Relaxed structures: Pnma BeAl2O4(010) on Fd-3m Ge(100)

2 cells of BeAl2O4(010) on 5 of Ge(100), with [100] along [01-3]; the film is strained by +1.3% and −4.6% in the plane and +1.2% along its normal. The learned potential PET-MAD placed the film on the substrate, for up to three pairs of terminations. DFT then relaxed up to 6 Å on each side of the interface, with the rest of the substrate held and the rest of the film rigid, and the same atoms of each slab alone.

The interface (48 Al, 24 Be, 80 Ge, 10 H and 96 O atoms), relaxed in r2SCAN+rVV10:
258
Lattice="4.0008 8.0016 0 -8.0016 4.0008 0 0 0 53.76" pbc="T T F"
H -2.807 2.016 6.72
H -1.188 2.007 6.725
H -6.807 6.016 6.72
H -5.189 6.008 6.725
H -2.807 6.016 6.72
H -1.188 6.008 6.725
H 1.194 6.016 6.72
H 2.812 6.008 6.725
H -2.807 10.017 6.72
H -1.188 10.009 6.725
Ge -3.996 2.009 7.664
Ge 0.005 2.009 7.664
Ge -3.996 6.01 7.664
Ge 0.005 6.01 7.664
Ge -3.996 10.011 7.664
Ge 0.003 0.008 9.042
Ge -3.997 4.009 9.042
Ge 0.003 4.009 9.042
Ge -3.997 8.01 9.042
Ge 0.003 8.01 9.042
Ge -5.998 4.005 10.451
Ge -1.997 4.005 10.451
Ge 2.004 4.005 10.451
Ge -1.997 8.006 10.451
Ge 2.004 8.006 10.451
Ge -1.999 2.005 11.872
Ge -6 6.005 11.872
Ge -1.999 6.005 11.872
Ge 2.001 6.005 11.872
Ge -2 10.006 11.872
Ge -4.001 2 13.288
Ge 0 2 13.288
Ge -4.001 6.001 13.288
Ge 0 6.001 13.288
Ge -4.001 10.002 13.288
Ge 0 0 14.703
Ge -4.001 4.001 14.703
Ge 0 4.001 14.703
Ge -4.001 8.002 14.703
Ge 0 8.002 14.703
Ge -6.001 4.001 16.117
Ge -2 4.001 16.117
Ge 2 4.001 16.117
Ge -2 8.002 16.117
Ge 2 8.002 16.117
Ge -2 2 17.532
Ge -6.001 6.001 17.532
Ge -2 6.001 17.532
Ge 2 6.001 17.532
Ge -2 10.002 17.532
Ge -4.001 2 18.946
Ge 0 2 18.946
Ge -4.001 6.001 18.946
Ge 0 6.001 18.946
Ge -4.001 10.002 18.946
Ge 0 0 20.361
Ge -4.001 4.001 20.361
Ge 0 4.001 20.361
Ge -4.001 8.002 20.361
Ge 0 8.002 20.361
Ge -6.001 4.001 21.775
Ge -2 4.001 21.775
Ge 2 4.001 21.775
Ge -2 8.002 21.775
Ge 2 8.002 21.775
Ge -2 2 23.19
Ge -6.001 6.001 23.19
Ge -2 6.001 23.19
Ge 2 6.001 23.19
Ge -2 10.002 23.19
Ge -0.021 1.891 24.622
Ge -3.981 2.009 24.624
Ge -0.011 6.018 24.57
Ge -3.988 6.075 24.618
Ge -4.002 10.025 24.596
Ge -0.055 3.966 25.866
Ge -4.066 4.064 25.972
Ge 0.071 7.971 26.057
Ge -3.915 8.102 26.068
Ge -4.005 11.898 26.156
Ge 1.941 3.988 27.214
Ge -2.031 3.977 27.346
Ge -5.965 3.937 27.502
Ge -1.873 8.207 27.537
Ge 1.986 7.897 27.713
Ge -6.171 6.087 28.631
Ge -2.769 2.048 28.713
Ge -1.576 6.022 28.651
Ge 1.09 5.663 28.831
Ge -1.301 10.095 29.129
Al 0.029 3.121 30.187
Al -4.414 5.531 30.321
O -2.6 6.021 30.255
O -1.787 2.461 30.403
O 1.272 4.443 30.411
O -5.927 4.488 30.668
Be -2.343 3.563 31.617
O -3.761 4.225 31.695
O -1.032 4.477 31.706
O -5.043 6.555 31.748
O -1.529 7.987 31.733
O 1.13 8.357 31.733
O 0.229 2.189 31.768
Al -5.393 3.23 31.827
Be -6.38 5.453 31.791
O 2.54 6.099 31.77
Al -1.56 6.202 31.843
Al -5.569 8.318 31.874
O -2.876 10.318 31.851
Al -1.413 1.275 31.961
Be 1.27 6.859 31.958
Be -2.745 8.83 31.996
O -1.983 2.636 33.026
O 0.09 6.528 32.974
Al -0.27 8.394 32.983
O -3.942 8.521 33.012
Al -4.235 10.411 33.038
Al -0.312 3.45 33.107
O -5.952 4.618 33.13
Al -4.294 5.387 33.134
O 3.372 8.233 33.248
O -0.618 10.213 33.216
O 1.351 4.196 33.291
O -2.646 6.17 33.277
O 0.42 2.33 34.52
Al -3.182 2.546 34.52
O -3.562 4.314 34.53
O -0.815 4.549 34.523
Al -7.17 4.558 34.548
Al 0.756 5.605 34.533
O 2.404 6.349 34.509
O -4.811 6.539 34.53
Be -6.216 7.25 34.549
Al -3.254 7.601 34.532
Be 2.345 7.98 34.531
O -1.599 8.344 34.491
O 0.921 8.661 34.49
Be -1.652 9.984 34.507
O -3.08 10.666 34.523
Be -2.215 5.253 34.553
O 1.377 4.185 35.812
O -2.624 6.185 35.812
O 3.324 8.213 35.812
O -0.677 10.214 35.812
Al -0.309 3.384 35.901
Al -4.309 5.384 35.901
Al -0.308 8.385 35.901
Al -4.309 10.386 35.901
O -1.994 2.583 35.991
O -5.995 4.583 35.991
O 0.061 6.556 35.991
O -3.94 8.557 35.991
Al -1.365 1.173 37.284
O 0.195 2.237 37.283
Al -5.366 3.174 37.284
Be -2.416 3.502 37.283
O -3.806 4.238 37.283
O -1.052 4.446 37.282
Be -6.417 5.503 37.283
O 2.474 6.098 37.283
Al -1.445 6.215 37.283
O -5.053 6.446 37.282
Be 1.046 6.763 37.282
O -1.527 8.098 37.283
Al -5.446 8.215 37.283
O 0.989 8.428 37.283
Be -2.954 8.763 37.282
O -3.012 10.428 37.283
O -1.994 2.583 38.574
O -5.995 4.583 38.574
O 0.062 6.556 38.574
O -3.939 8.556 38.574
Al -0.308 3.384 38.664
Al -4.309 5.385 38.664
Al -0.308 8.385 38.665
Al -4.309 10.385 38.665
O 1.377 4.186 38.755
O -2.624 6.186 38.755
O 3.323 8.213 38.755
O -0.678 10.213 38.755
O 0.435 2.322 40.046
Al -3.173 2.554 40.046
O -3.566 4.322 40.046
O -0.811 4.53 40.046
Al -7.173 4.554 40.046
Be -2.201 5.266 40.046
Al 0.748 5.595 40.046
O 2.396 6.342 40.046
O -4.812 6.53 40.046
Be -6.202 7.266 40.046
Al -3.253 7.595 40.046
Be 2.338 8.007 40.047
O -1.605 8.342 40.046
O 0.912 8.671 40.046
Be -1.663 10.007 40.047
O -3.089 10.672 40.046
O 1.377 4.185 41.338
O -2.624 6.185 41.338
O 3.324 8.213 41.339
O -0.677 10.214 41.339
Al -0.309 3.384 41.427
Al -4.309 5.384 41.427
Al -0.308 8.385 41.428
Al -4.309 10.386 41.428
O -1.994 2.583 41.517
O -5.995 4.583 41.517
O 0.061 6.556 41.517
O -3.94 8.557 41.517
Al -1.362 1.193 42.792
O 0.204 2.236 42.831
Al -5.363 3.193 42.792
Be -2.39 3.512 42.81
O -3.797 4.237 42.831
O -1.047 4.443 42.825
Be -6.391 5.513 42.81
O 2.458 6.091 42.79
Al -1.46 6.199 42.814
O -5.048 6.443 42.825
Be 1.046 6.776 42.775
O -1.543 8.092 42.79
Al -5.461 8.2 42.814
O 0.99 8.436 42.784
Be -2.955 8.777 42.775
O -3.011 10.436 42.784
O 0.055 6.578 44.048
O -3.945 8.579 44.048
O -1.975 2.558 44.102
O -5.975 4.558 44.102
Al -0.318 8.369 44.134
Al -4.318 10.37 44.134
O 3.295 8.169 44.249
O -0.706 10.169 44.249
Al -0.286 3.344 44.339
O 1.402 4.175 44.345
Al -4.287 5.345 44.339
O -2.599 6.175 44.345
Al -3.312 2.529 45.41
Al -7.313 4.529 45.41
Be -2.148 5.044 45.368
Be -6.149 7.045 45.368
O 0.998 8.682 45.518
O -3.003 10.683 45.518
O 0.574 2.254 45.589
O -3.427 4.255 45.589
O -0.756 4.552 45.61
Al 0.593 5.723 45.56
O 2.362 6.261 45.562
O -4.757 6.552 45.61
Al -3.408 7.723 45.56
O -1.638 8.261 45.562
Be 2.369 7.937 45.653
Be -1.632 9.938 45.653
O 3.488 8.056 46.826
Al -0.278 8.282 46.782
O -0.513 10.056 46.826
Al -4.279 10.283 46.782
O 0.162 6.663 47.028
O -3.839 8.664 47.028

The strained slab of Pnma BeAl2O4(010) alone (48 Al, 24 Be and 96 O atoms), relaxed in r2SCAN+rVV10:
168
Lattice="4.0008 8.0016 0 -8.0016 4.0008 0 0 0 30.24" pbc="T T F"
O 1.354 4.022 6.751
O -2.646 6.022 6.751
O -1.77 2.543 6.954
Al -0.208 3.418 6.992
O -5.77 4.544 6.954
Al -4.209 5.418 6.992
Be -2.342 3.512 8.127
Be -6.343 5.512 8.127
O -1.002 4.514 8.224
O 2.486 6.032 8.174
Al -1.641 6.253 8.219
O -5.002 6.514 8.224
O -1.515 8.033 8.174
Al -5.642 8.253 8.219
O 1.127 8.353 8.197
O -2.874 10.354 8.197
O 0.24 2.158 8.264
O -3.761 4.158 8.264
Al -1.429 1.296 8.368
Al -5.43 3.296 8.368
Be 1.258 6.855 8.41
Be -2.743 8.856 8.41
O 0.091 6.537 9.442
Al -0.266 8.384 9.442
O -3.91 8.538 9.442
Al -4.267 10.385 9.442
O -1.972 2.627 9.533
O -5.973 4.628 9.533
Al -0.298 3.395 9.646
Al -4.299 5.395 9.646
O 1.358 4.172 9.735
O -2.643 6.172 9.735
O 3.356 8.209 9.679
O -0.645 10.21 9.679
O 0.432 2.311 10.999
Al -3.185 2.538 10.992
O -3.569 4.312 10.999
Al -7.186 4.538 10.992
O -0.811 4.542 10.993
Be -2.205 5.26 11.009
Al 0.753 5.612 10.973
O 2.407 6.337 10.957
O -4.812 6.542 10.993
Be -6.205 7.26 11.009
Al -3.248 7.612 10.973
Be 2.343 7.969 10.97
O -1.594 8.338 10.957
O 0.919 8.66 10.952
Be -1.658 9.969 10.97
O -3.082 10.661 10.952
O 1.379 4.18 12.268
O -2.622 6.18 12.268
O 3.325 8.208 12.269
O -0.675 10.209 12.269
O -1.992 2.578 12.448
Al -0.307 3.379 12.358
O -5.993 4.578 12.448
Al -4.307 5.379 12.358
O 0.063 6.551 12.447
Al -0.306 8.38 12.358
O -3.938 8.552 12.447
Al -4.307 10.381 12.358
Al -1.363 1.168 13.74
O 0.197 2.232 13.74
Al -5.364 3.169 13.74
Be -2.414 3.497 13.74
O -3.804 4.233 13.74
O -1.05 4.441 13.739
Be -6.415 5.498 13.74
O 2.476 6.093 13.74
Al -1.443 6.21 13.74
O -5.051 6.441 13.739
Be 1.048 6.758 13.739
O -1.525 8.093 13.74
Al -5.444 8.21 13.74
O 0.991 8.422 13.739
Be -2.953 8.758 13.739
O -3.01 10.423 13.739
O -1.992 2.578 15.031
O -5.993 4.578 15.031
O 0.064 6.551 15.031
O -3.937 8.551 15.031
Al -0.306 3.379 15.121
Al -4.307 5.38 15.121
Al -0.306 8.38 15.122
Al -4.307 10.38 15.122
O 1.379 4.181 15.212
O -2.622 6.181 15.212
O 3.325 8.208 15.211
O -0.676 10.209 15.211
O 0.437 2.317 16.503
Al -3.171 2.549 16.503
O -3.564 4.317 16.503
Al -7.172 4.55 16.503
O -0.809 4.525 16.503
Be -2.199 5.261 16.503
Al 0.75 5.59 16.503
O 2.397 6.337 16.503
O -4.81 6.525 16.503
Be -6.2 7.261 16.503
Al -3.251 7.59 16.503
Be 2.34 8.002 16.504
O -1.603 8.337 16.503
O 0.913 8.666 16.503
Be -1.661 10.002 16.504
O -3.087 10.667 16.503
O 1.379 4.18 17.795
O -2.622 6.18 17.795
O 3.325 8.208 17.795
O -0.675 10.209 17.795
Al -0.307 3.379 17.884
Al -4.307 5.379 17.884
Al -0.306 8.38 17.885
Al -4.307 10.381 17.885
O -1.992 2.578 17.974
O -5.993 4.578 17.974
O 0.063 6.551 17.974
O -3.938 8.552 17.974
Al -1.36 1.188 19.248
Al -5.361 3.188 19.248
O 2.46 6.086 19.246
Be 1.048 6.771 19.232
O -1.541 8.087 19.246
O 0.992 8.431 19.241
Be -2.953 8.772 19.232
O -3.009 10.431 19.241
O 0.206 2.231 19.288
Be -2.388 3.507 19.267
O -3.795 4.232 19.288
O -1.045 4.438 19.282
Be -6.389 5.508 19.267
Al -1.459 6.194 19.271
O -5.046 6.438 19.282
Al -5.459 8.195 19.271
O 0.057 6.573 20.505
O -3.944 8.574 20.505
O -1.973 2.553 20.558
O -5.973 4.553 20.558
Al -0.316 8.364 20.591
Al -4.317 10.365 20.591
O 3.297 8.164 20.706
O -0.704 10.164 20.706
Al -0.284 3.339 20.796
O 1.404 4.17 20.802
Al -4.285 5.34 20.796
O -2.597 6.17 20.802
Be -2.146 5.039 21.825
Be -6.147 7.04 21.825
Al -3.31 2.523 21.866
Al -7.311 4.524 21.866
O 0.576 2.249 22.046
O -3.425 4.25 22.046
Al 0.595 5.718 22.017
O 2.364 6.256 22.019
Al -3.406 7.718 22.017
O -1.637 8.256 22.019
O 1 8.677 21.975
O -3.001 10.678 21.975
O -0.754 4.547 22.067
O -4.755 6.547 22.067
Be 2.37 7.932 22.11
Be -1.63 9.932 22.11
Al -0.276 8.277 23.239
Al -4.277 10.277 23.239
O 3.49 8.05 23.283
O -0.511 10.051 23.283
O 0.164 6.658 23.485
O -3.837 8.659 23.485
